Relaxed structures: Fm-3m Ca(110) on C2/m Al2O3(100)

3 cells of Ca(110) on 4 of Al2O3(100), with [001] along [001]; the film is strained by +1.0% and −1.5% in the plane and −0.2% along its normal. The learned potential PET-MAD placed the film on the substrate, for up to three pairs of terminations. DFT then relaxed up to 6 Å on each side of the interface, with the rest of the substrate held and the rest of the film rigid, and the same atoms of each slab alone.

The strained slab of Fm-3m Ca(110) alone (Ca18), relaxed in r2SCAN+rVV10:
18
Lattice="0 5.6097 0 -11.6114 0 0 0 0 23.04" pbc="T T F"
Ca -10.199 4.381 6.745
Ca -6.33 4.38 6.738
Ca -2.459 4.381 6.735
Ca -8.258 1.575 8.609
Ca -4.387 1.575 8.607
Ca -0.517 1.575 8.609
Ca -10.184 4.387 10.526
Ca -6.312 4.387 10.523
Ca -2.443 4.387 10.523
Ca -8.246 1.583 12.493
Ca -4.376 1.583 12.493
Ca -0.505 1.583 12.493
Ca -10.189 4.381 14.422
Ca -6.318 4.381 14.422
Ca -2.448 4.381 14.422
Ca -8.259 1.577 16.305
Ca -4.388 1.577 16.305
Ca -0.518 1.577 16.305
